Relaxed structures from a DFT study of In on Ga's site at the threading screw (c-type) dislocation in GaN (P63mc)

They can include metastable forms and reference structures, such as a clean host or a free molecule. Learned potentials proposed many of the starting structures, and made any amorphous part.

The defect in the dipole's cell (Ga335InN336, charge -2), relaxed in r2SCAN:
672
Lattice="17.5781 -19.2567 2.5678 20.6375 19.2567 -2.5087 0 0 10.3674" pbc="T T T"
N 15.396 13.27 -1.395
N 16.974 10.522 -1.342
N 23.313 10.563 -1.302
N 24.895 13.329 -1.291
N 20.141 10.549 -1.243
N 18.552 13.307 -1.19
N 21.723 13.323 -1.161
N 23.294 16.092 -0.991
Ga 13.749 8.691 -0.924
Ga 26.521 8.731 -0.884
N 20.123 16.082 -0.948
Ga 15.352 11.433 -0.803
Ga 15.342 5.944 -0.661
Ga 24.919 5.99 -0.671
Ga 16.943 8.694 -0.685
Ga 23.328 8.728 -0.664
Ga 24.925 11.477 -0.73
Ga 20.135 8.715 -0.597
Ga 18.537 11.455 -0.62
Ga 21.731 11.469 -0.596
Ga 16.938 14.203 -0.577
Ga 18.54 5.959 -0.509
Ga 21.731 5.978 -0.509
Ga 20.129 14.211 -0.46
Ga 23.322 14.221 -0.509
N 4.245 3.239 -0.255
Ga 16.951 3.21 -0.327
Ga 20.14 3.224 -0.276
Ga 23.32 3.245 -0.339
Ga 18.525 16.956 -0.24
Ga 21.707 16.964 -0.225
Ga 12.196 0.46 0.021
Ga 15.382 0.465 -0.008
Ga 18.564 0.47 0.005
Ga 21.733 0.484 0.014
Ga 24.872 0.518 -0.006
N 7.489 3.228 0.05
N 32.809 3.216 0.007
N 9.259 0.383 0.23
Ga 2.63 2.287 0.23
Ga 5.824 2.284 0.348
Ga 23.36 -2.264 0.379
Ga 34.454 2.261 0.387
Ga 13.824 -2.285 0.481
N 9.049 5.948 0.493
N 31.229 5.971 0.482
Ga 26.509 -2.25 0.591
Ga 31.245 2.262 0.668
N 29.568 3.225 0.661
N 10.619 8.7 0.686
N 29.656 8.734 0.739
Ga 24.97 -5.026 0.768
N 8.946 -3.147 0.775
N 10.734 3.213 0.796
N 7.429 -5.925 0.92
Ga 12.242 -5.023 0.908
Ga 10.632 -2.244 0.936
Ga 9.048 2.382 0.86
Ga 7.392 5.028 0.864
Ga 32.87 5.021 0.855
N 28.059 5.974 0.938
N 12.221 5.941 0.964
N 13.792 8.692 1.032
Ga 10.65 -7.77 1.143
N 31.486 -3.244 1.121
Ga 8.984 7.775 1.141
N 26.482 8.736 1.071
N 15.393 11.432 1.15
Ga 28.124 -5.035 1.162
N 24.898 11.498 1.225
N 5.812 -3.165 1.315
N 26.469 3.2 1.348
Ga 29.709 5.033 1.325
N 15.371 5.917 1.295
N 24.893 5.967 1.283
N 16.964 8.682 1.268
N 23.309 8.725 1.289
N 18.554 11.461 1.333
Ga 29.737 -7.8 1.432
Ga 9.062 -4.984 1.363
In 29.691 -2.13 1.397
N 13.801 3.133 1.435
Ga 10.58 5.02 1.382
N 18.55 5.931 1.446
N 21.725 5.95 1.445
N 20.136 8.706 1.356
N 21.724 11.481 1.357
N 16.981 14.221 1.377
N 23.308 14.252 1.445
Ga 7.477 -7.77 1.5
N 34.541 -3.175 1.518
Ga 12.162 7.781 1.529
N 20.139 14.235 1.493
N 16.971 3.163 1.629
N 23.322 3.189 1.618
Ga 28.113 7.809 1.551
Ga 13.757 10.53 1.639
Ga 31.344 -5.067 1.678
N 7.161 -0.373 1.662
N 28.214 0.439 1.748
N 20.149 3.179 1.68
Ga 26.522 10.569 1.718
N 18.556 16.994 1.713
N 21.716 17.001 1.729
Ga 5.876 -5.031 1.785
N 4.162 -0.391 1.804
Ga 26.52 5.074 1.825
Ga 15.346 7.777 1.835
Ga 15.374 13.25 1.834
Ga 7.396 -2.255 1.888
N 1.021 -0.41 1.853
N 32.86 -0.375 1.874
N 36.064 -0.412 1.922
N 15.412 0.391 1.948
Ga 28.104 2.355 1.866
Ga 13.749 5.022 1.863
Ga 24.926 7.818 1.852
Ga 16.952 10.521 1.89
Ga 23.332 10.562 1.928
Ga 24.929 13.319 1.937
N 12.249 0.282 1.977
N 18.586 0.416 1.96
N 21.77 0.426 1.971
N 24.966 0.424 1.956
Ga 18.544 7.787 1.996
Ga 21.736 7.806 2.003
Ga 20.14 10.545 1.988
Ga 18.544 13.284 2.039
N 29.517 -0.137 2.136
Ga 12.229 2.215 2.051
Ga 16.947 5.038 2.096
Ga 23.333 5.064 2.088
Ga 21.734 13.302 2.069
N 18.608 -16.024 2.249
Ga 4.249 -2.28 2.187
Ga 32.92 -2.303 2.152
N 2.617 2.35 2.185
Ga 20.142 5.05 2.164
Ga 23.323 16.057 2.237
N 15.396 -16.03 2.307
N 17.016 -2.339 2.277
N 20.208 -2.327 2.259
N 23.413 -2.32 2.339
Ga 8.805 0.343 2.307
Ga 15.379 2.285 2.316
Ga 24.93 2.324 2.289
N 34.447 2.345 2.346
N 5.801 2.378 2.297
Ga 20.131 16.04 2.281
N 13.837 -2.365 2.433
Ga 18.561 2.298 2.397
Ga 21.746 2.31 2.397
N 17.001 -13.29 2.502
N 20.21 -13.285 2.507
N 18.614 -5.072 2.482
N 21.812 -5.063 2.527
N 18.608 -10.55 2.603
N 17.011 -7.814 2.628
N 20.213 -7.808 2.612
N 15.419 -5.083 2.583
N 26.663 -2.323 2.575
Ga 2.599 0.461 2.588
Ga 5.716 0.473 2.582
N 13.791 -13.289 2.656
N 23.422 -13.292 2.684
N 15.404 -10.552 2.684
N 21.814 -10.547 2.678
N 23.414 -7.801 2.746
N 25.014 -5.047 2.725
Ga 17.003 -0.455 2.699
Ga 20.18 -0.446 2.702
Ga 23.368 -0.429 2.729
Ga 26.572 -0.411 2.749
Ga 34.475 0.441 2.687
Ga 37.652 0.452 2.667
Ga 31.367 0.591 2.708
N 31.245 2.468 2.652
Ga 17.013 -16.976 2.802
N 13.813 -7.816 2.795
Ga 13.844 -0.463 2.754
N 8.958 2.268 2.815
N 7.42 5.058 2.817
N 32.854 5.096 2.809
N 25.014 -10.553 2.908
N 12.2 -10.536 2.912
N 12.232 -5.092 2.86
N 10.679 -2.423 2.896
N 26.603 -7.801 3.024
Ga 18.615 -3.202 2.976
Ga 21.804 -3.19 3.01
Ga 4.2 3.21 2.972
Ga 15.415 -14.229 3.126
Ga 18.605 -14.223 3.058
Ga 21.791 -14.223 3.142
N 10.61 -7.771 3.1
N 28.208 -5.056 3.127
Ga 15.443 -3.212 3.066
Ga 10.717 -0.536 3.106
N 9.03 7.764 3.098
Ga 17.015 -11.473 3.236
Ga 20.201 -11.467 3.236
Ga 17.028 -5.962 3.202
Ga 20.209 -5.952 3.177
Ga 25.015 -3.161 3.175
Ga 32.889 3.218 3.236
Ga 15.43 -8.721 3.341
Ga 18.614 -8.714 3.253
Ga 21.798 -8.708 3.316
Ga 23.394 -5.941 3.3
N 9.009 -4.992 3.324
Ga 7.374 3.176 3.263
N 10.626 4.972 3.343
N 29.629 5.05 3.285
Ga 13.827 -11.47 3.389
Ga 23.383 -11.471 3.395
N 29.787 -7.805 3.39
Ga 13.853 -5.974 3.383
Ga 12.302 -3.241 3.364
Ga 24.975 -8.714 3.528
N 7.432 -7.753 3.457
N 29.956 -2.443 3.549
N 12.205 7.749 3.486
N 28.065 7.805 3.507
Ga 12.239 -8.704 3.571
Ga 26.561 -5.951 3.589
N 31.423 -5.09 3.63
N 13.793 10.522 3.595
Ga 10.65 -11.465 3.686
Ga 10.655 -5.933 3.727
N 5.844 -4.98 3.743
Ga 28.228 -3.231 3.719
Ga 8.978 5.922 3.717
Ga 31.29 5.951 3.708
N 26.486 10.569 3.674
N 7.427 -2.173 3.847
N 27.95 2.28 3.822
N 13.797 4.983 3.821
N 26.456 5.055 3.78
N 15.378 7.76 3.79
N 24.893 7.809 3.806
N 16.97 10.529 3.842
N 15.387 13.292 3.786
Ga 9.063 -8.693 3.904
Ga 28.151 -8.718 3.858
Ga 29.632 3.226 3.899
N 18.554 7.777 3.949
Ga 10.572 8.693 3.913
N 20.14 10.551 3.941
N 23.312 10.565 3.882
N 24.895 13.33 3.893
Ga 29.756 -5.974 4.017
Ga 9.079 -3.165 3.98
N 12.244 2.174 3.995
Ga 10.566 3.136 3.991
N 16.967 5.009 4.05
N 23.302 5.043 4.041
N 21.724 7.796 3.956
Ga 29.702 8.723 3.967
N 18.549 13.309 3.994
N 21.722 13.323 4.023
Ga 7.478 -5.93 4.147
N 33.004 -2.267 4.102
N 4.254 -2.233 4.142
N 20.139 5.026 4.116
Ga 29.737 -0.665 4.173
N 24.869 2.288 4.241
Ga 12.153 5.927 4.191
Ga 28.104 5.981 4.167
N 20.119 16.082 4.237
N 23.292 16.092 4.193
N 15.384 2.244 4.269
Ga 13.75 8.693 4.26
Ga 26.52 8.733 4.3
Ga 31.409 -3.303 4.403
N 18.558 2.263 4.35
N 21.724 2.275 4.35
Ga 15.348 11.446 4.378
Ga 5.896 -3.176 4.54
N 2.643 0.5 4.54
N 5.846 0.533 4.514
Ga 15.343 5.945 4.522
Ga 24.917 5.993 4.514
Ga 16.941 8.698 4.498
Ga 23.327 8.73 4.52
Ga 24.924 11.478 4.454
N 34.5 0.485 4.641
N 37.674 0.491 4.621
Ga 26.497 3.267 4.584
Ga 20.134 8.716 4.587
Ga 18.536 11.457 4.564
Ga 21.73 11.47 4.588
Ga 16.936 14.204 4.61
Ga 34.534 -3.234 4.743
N 13.777 -0.512 4.709
N 16.977 -0.493 4.654
N 20.157 -0.484 4.655
N 23.311 -0.477 4.681
N 26.396 -0.477 4.708
N 31.324 0.431 4.655
Ga 13.742 3.195 4.657
Ga 18.539 5.961 4.675
Ga 21.73 5.979 4.675
Ga 20.127 14.211 4.724
Ga 23.321 14.222 4.675
N 17.007 -16.917 4.758
Ga 23.319 3.246 4.845
N 18.6 -3.228 4.93
Ga 7.504 -0.407 4.901
Ga 27.995 0.528 4.94
N 4.245 3.239 4.929
Ga 16.951 3.21 4.856
Ga 20.14 3.224 4.908
Ga 18.519 16.954 4.943
N 18.604 -14.175 5.012
N 15.394 -3.235 5.022
N 21.804 -3.224 4.966
Ga 4.256 -0.45 5.038
Ga 21.704 16.964 4.959
N 15.406 -14.179 5.081
N 21.799 -14.168 5.095
N 20.213 -5.965 5.131
N 25.016 -3.219 5.135
Ga 1.056 -0.462 5.082
Ga 32.9 -0.502 5.079
Ga 36.086 -0.475 5.147
N 10.462 -0.409 5.087
N 17.007 -11.442 5.189
N 20.208 -11.439 5.188
N 18.611 -8.704 5.206
N 17.007 -5.968 5.156
Ga 12.196 0.461 5.205
Ga 15.382 0.465 5.176
Ga 18.565 0.469 5.189
Ga 21.735 0.483 5.198
Ga 24.875 0.518 5.179
N 7.489 3.227 5.233
N 32.823 3.223 5.194
N 23.409 -11.452 5.349
N 13.807 -11.436 5.343
N 15.406 -8.703 5.295
N 21.815 -8.706 5.27
N 13.797 -5.963 5.339
N 23.42 -5.965 5.257
N 12.167 -3.207 5.327
N 9.26 0.383 5.414
Ga 2.631 2.286 5.413
Ga 15.418 -16.06 5.533
Ga 18.601 -16.051 5.477
N 12.2 -8.699 5.528
N 25.013 -8.723 5.484
N 26.616 -5.969 5.545
Ga 17.006 -2.285 5.506
Ga 20.194 -2.279 5.486
Ga 5.825 2.284 5.532
N 10.608 -11.456 5.642
Ga 23.381 -2.265 5.558
Ga 34.462 2.262 5.571
Ga 17.012 -13.303 5.731
Ga 20.193 -13.297 5.736
N 10.591 -5.934 5.686
Ga 18.611 -5.036 5.711
N 28.239 -3.188 5.676
Ga 13.825 -2.285 5.665
N 9.048 5.947 5.676
N 31.231 5.968 5.666
Ga 18.607 -10.545 5.833
N 28.199 -8.733 5.815
Ga 20.205 -7.789 5.841
Ga 15.426 -5.039 5.813
Ga 21.798 -5.03 5.756
Ga 26.559 -2.239 5.79
Ga 31.265 2.247 5.835
N 29.586 3.212 5.846
Ga 13.836 -13.294 5.884
Ga 23.376 -13.306 5.911
Ga 15.425 -10.545 5.914
Ga 21.793 -10.545 5.907
N 9.02 -8.696 5.86
Ga 17.019 -7.791 5.859
N 10.618 8.696 5.869
N 29.656 8.732 5.923
Ga 13.833 -7.79 6.025
Ga 23.39 -7.788 5.975
N 29.799 -5.965 5.972
Ga 24.981 -5.02 5.953
N 8.946 -3.147 5.959
Ga 9.048 2.381 6.043
N 10.734 3.212 5.979
Ga 7.392 5.027 6.048
Ga 32.873 5.021 6.039
Ga 24.977 -10.559 6.135
Ga 12.239 -10.542 6.14
N 7.429 -5.924 6.103
Ga 12.243 -5.022 6.091
Ga 10.633 -2.244 6.12
N 12.221 5.94 6.147
N 28.063 5.968 6.122
Ga 26.566 -7.793 6.25
N 13.793 8.689 6.216
Ga 10.65 -7.769 6.326
Ga 28.149 -5.026 6.348
N 31.39 -3.175 6.339
Ga 8.983 7.773 6.324
N 26.484 8.733 6.256
N 15.394 11.428 6.33
N 24.898 11.497 6.409
Ga 9.062 -4.984 6.547
N 5.811 -3.165 6.498
N 26.491 3.177 6.541
Ga 29.712 5.022 6.506
N 15.371 5.916 6.479
N 24.9 5.958 6.469
N 16.965 8.681 6.451
N 20.137 8.705 6.54
N 23.312 8.722 6.474
N 18.554 11.461 6.517
N 21.725 11.48 6.541
Ga 29.74 -7.798 6.619
N 13.802 3.133 6.618
Ga 10.58 5.02 6.565
N 18.551 5.93 6.629
N 21.728 5.948 6.629
N 16.977 14.22 6.564
N 23.308 14.252 6.629
Ga 7.477 -7.769 6.684
N 34.528 -3.177 6.699
Ga 29.734 -2.224 6.713
Ga 12.162 7.78 6.712
Ga 28.114 7.804 6.734
N 20.138 14.235 6.677
N 7.161 -0.373 6.846
N 16.972 3.163 6.813
N 23.327 3.185 6.802
Ga 13.757 10.527 6.822
Ga 31.331 -5.048 6.855
N 28.223 0.356 6.925
N 20.151 3.178 6.863
Ga 26.522 10.567 6.902
N 18.551 16.993 6.896
N 21.714 17.001 6.913
Ga 5.876 -5.031 6.969
N 1.022 -0.411 7.037
N 4.162 -0.392 6.988
N 32.884 -0.379 7.047
Ga 28.129 2.299 7.042
Ga 13.75 5.022 7.047
Ga 26.529 5.059 7.009
Ga 15.346 7.776 7.019
Ga 24.929 7.813 7.036
Ga 15.375 13.241 7.021
Ga 7.396 -2.254 7.072
N 36.068 -0.413 7.106
N 15.412 0.391 7.132
N 18.586 0.416 7.144
N 24.969 0.415 7.142
Ga 16.953 10.519 7.073
Ga 23.333 10.56 7.112
Ga 24.928 13.319 7.121
N 29.51 -0.298 7.25
N 12.249 0.281 7.161
N 21.77 0.425 7.155
Ga 12.229 2.214 7.234
Ga 18.545 7.786 7.18
Ga 21.737 7.804 7.187
Ga 20.14 10.545 7.171
Ga 18.543 13.284 7.223
Ga 32.913 -2.295 7.328
Ga 16.948 5.038 7.279
Ga 20.144 5.049 7.347
Ga 23.336 5.061 7.272
Ga 21.733 13.301 7.253
N 18.61 -16.023 7.433
Ga 4.248 -2.28 7.371
N 20.204 -2.327 7.442
N 2.617 2.35 7.369
Ga 23.322 16.057 7.42
N 15.401 -16.028 7.49
N 17.015 -2.339 7.46
N 23.403 -2.324 7.516
Ga 8.805 0.343 7.491
Ga 15.379 2.285 7.499
Ga 24.936 2.316 7.472
N 34.449 2.34 7.531
N 5.8 2.378 7.481
Ga 20.128 16.041 7.464
N 13.837 -2.365 7.616
Ga 18.561 2.298 7.58
Ga 21.748 2.309 7.581
N 17.002 -13.289 7.685
N 20.211 -13.286 7.69
N 18.613 -5.073 7.665
N 21.81 -5.066 7.71
N 13.794 -13.287 7.84
N 18.608 -10.55 7.787
N 17.011 -7.814 7.812
N 20.211 -7.809 7.795
N 15.419 -5.083 7.766
N 26.626 -2.341 7.765
Ga 2.599 0.46 7.772
Ga 5.716 0.473 7.766
N 31.241 2.415 7.824
N 23.422 -13.293 7.868
N 15.404 -10.551 7.868
N 21.813 -10.549 7.861
N 23.411 -7.806 7.929
N 25.007 -5.059 7.909
Ga 13.844 -0.463 7.937
Ga 17.003 -0.455 7.883
Ga 20.179 -0.446 7.885
Ga 23.366 -0.433 7.912
Ga 26.569 -0.428 7.94
Ga 34.481 0.439 7.875
Ga 31.376 0.538 7.873
Ga 37.654 0.451 7.851
Ga 17.016 -16.975 7.985
N 13.813 -7.816 7.979
N 12.232 -5.092 8.043
N 8.958 2.267 7.998
N 7.419 5.057 8.001
N 32.848 5.08 7.994
N 25.012 -10.559 8.09
N 12.2 -10.536 8.096
N 10.678 -2.424 8.08
Ga 18.606 -14.223 8.241
N 26.597 -7.815 8.205
Ga 15.442 -3.212 8.25
Ga 18.613 -3.203 8.159
Ga 21.796 -3.192 8.192
Ga 4.199 3.21 8.156
Ga 15.417 -14.228 8.31
Ga 21.791 -14.224 8.326
N 10.609 -7.771 8.283
N 28.197 -5.102 8.294
Ga 10.717 -0.536 8.29
N 9.028 7.762 8.282
Ga 17.015 -11.473 8.419
Ga 20.2 -11.468 8.419
Ga 18.613 -8.715 8.437
Ga 17.027 -5.963 8.385
Ga 20.207 -5.954 8.361
Ga 24.985 -3.174 8.359
Ga 7.374 3.176 8.447
Ga 32.876 3.197 8.413
Ga 15.43 -8.72 8.525
Ga 21.795 -8.711 8.5
Ga 23.388 -5.948 8.484
N 9.009 -4.993 8.507
Ga 12.301 -3.241 8.548
N 10.626 4.971 8.526
N 29.63 5.037 8.467
Ga 13.828 -11.469 8.573
Ga 23.381 -11.474 8.579
N 7.432 -7.754 8.641
N 29.786 -7.812 8.576
Ga 13.852 -5.975 8.567
Ga 24.97 -8.721 8.711
N 29.918 -2.515 8.669
N 12.204 7.747 8.67
N 28.066 7.8 8.69
Ga 12.239 -8.705 8.755
Ga 26.551 -5.97 8.774
N 31.421 -5.113 8.801
Ga 28.155 -3.267 8.83
N 13.792 10.519 8.778
Ga 10.65 -11.467 8.869
Ga 10.655 -5.934 8.911
N 5.844 -4.981 8.927
Ga 8.978 5.92 8.901
Ga 31.289 5.945 8.891
N 26.487 10.567 8.857
Ga 28.148 -8.723 9.041
N 7.427 -2.173 9.03
N 27.955 2.246 9.003
N 13.796 4.982 9.005
N 26.46 5.045 8.963
N 15.378 7.759 8.974
N 24.895 7.805 8.99
Ga 9.063 -8.694 9.087
Ga 29.629 3.213 9.08
N 18.556 7.774 9.132
N 21.725 7.795 9.139
Ga 10.571 8.691 9.097
Ga 29.747 -5.98 9.203
Ga 9.079 -3.166 9.163
N 12.244 2.173 9.179
Ga 10.566 3.136 9.174
N 16.967 5.009 9.233
N 23.304 5.041 9.224
Ga 29.702 8.721 9.15
Ga 7.478 -5.93 9.331
N 32.998 -2.267 9.27
N 4.253 -2.233 9.326
Ga 29.704 -0.71 9.269
N 20.14 5.025 9.3
N 24.868 2.283 9.422
Ga 12.153 5.926 9.375
Ga 28.106 5.976 9.351
N 15.384 2.244 9.453
N 18.558 2.263 9.534
N 21.724 2.275 9.534
Ga 31.42 -3.333 9.555
Ga 5.895 -3.176 9.724
N 2.642 0.5 9.724
N 5.846 0.533 9.698
N 16.976 -0.493 9.837
N 20.155 -0.484 9.839
N 31.29 0.383 9.818
N 34.487 0.48 9.83
N 37.669 0.49 9.805
Ga 13.742 3.195 9.841
Ga 26.499 3.257 9.76
N 17.007 -16.918 9.942
Ga 34.526 -3.231 9.929
N 13.776 -0.512 9.893
N 23.308 -0.479 9.864
N 26.397 -0.48 9.9
N 18.595 -3.229 10.114
N 21.79 -3.226 10.148
Ga 7.503 -0.407 10.084
Ga 28.003 0.517 10.138
N 18.603 -14.176 10.196
N 15.392 -3.235 10.206
Ga 4.255 -0.45 10.222
N 15.405 -14.181 10.265
N 21.798 -14.169 10.279
N 17.005 -5.969 10.339
N 20.209 -5.967 10.315
N 24.973 -3.228 10.317
Ga 1.053 -0.462 10.266
Ga 32.883 -0.507 10.266
Ga 36.08 -0.476 10.332
N 10.462 -0.409 10.271
N 17.006 -11.443 10.373
N 20.207 -11.44 10.372
N 18.609 -8.706 10.39
N 23.41 -5.971 10.441
N 23.406 -11.455 10.533
N 13.805 -11.442 10.528
N 15.405 -8.706 10.479
N 21.811 -8.709 10.454
N 13.796 -5.964 10.523
N 12.166 -3.207 10.51
Ga 15.417 -16.061 10.717
Ga 18.6 -16.052 10.661
N 12.199 -8.701 10.712
N 25.007 -8.731 10.667
N 26.597 -5.989 10.731
N 28.108 -3.264 10.749
Ga 17.004 -2.285 10.69
Ga 20.186 -2.279 10.671
N 10.607 -11.461 10.826
Ga 17.01 -13.304 10.915
Ga 20.192 -13.298 10.919
N 10.59 -5.935 10.87
Ga 18.609 -5.036 10.895
Ga 21.793 -5.031 10.939
Ga 18.606 -10.546 11.017
N 9.02 -8.698 11.043
N 28.195 -8.737 10.999
Ga 17.018 -7.793 11.042
Ga 20.203 -7.79 11.025
Ga 15.425 -5.04 10.997
Ga 13.832 -13.302 11.066
Ga 23.374 -13.307 11.095
Ga 15.423 -10.548 11.097
Ga 21.791 -10.547 11.091
Ga 13.832 -7.792 11.209
Ga 23.387 -7.792 11.159
N 29.787 -5.964 11.161
Ga 24.974 -10.563 11.319
Ga 12.238 -10.545 11.323
Ga 26.558 -7.803 11.435
